Relaxed surfaces of ReIr (P-6m2)

Miller indices refer to the conventional cell with roughly a = 2.8 Å, c = 4.4 Å. A slab's termination, or an adsorbate's site, needn't be the most stable one. Unless it was free, the lattice is the bulk crystal's, which may come from another functional.

A (0001) slab with Ir beyond the crystal's formula (Ir4Re3), relaxed in r2SCAN:
7
Lattice="2.7507 0 0 -1.3754 2.3822 0 0 0 27.6435" pbc="T T F"
Ir 0 1.588 7.346
Re 0 0 9.436
Ir 0 1.588 11.626
Re 0 0 13.822
Ir 0 1.588 16.017
Re 0 0 18.208
Ir 0 1.588 20.297

A (0001) slab with Ir3 beyond the crystal's formula (Ir5Re2), relaxed in r2SCAN:
7
Lattice="2.7507 0 0 -1.3754 2.3822 0 0 0 27.6435" pbc="T T F"
Ir 0 0 7.297
Ir 0 1.588 9.496
Re 0 0 11.611
Ir 0 1.588 13.822
Re 0 0 16.032
Ir 0 1.588 18.147
Ir 0 0 20.346
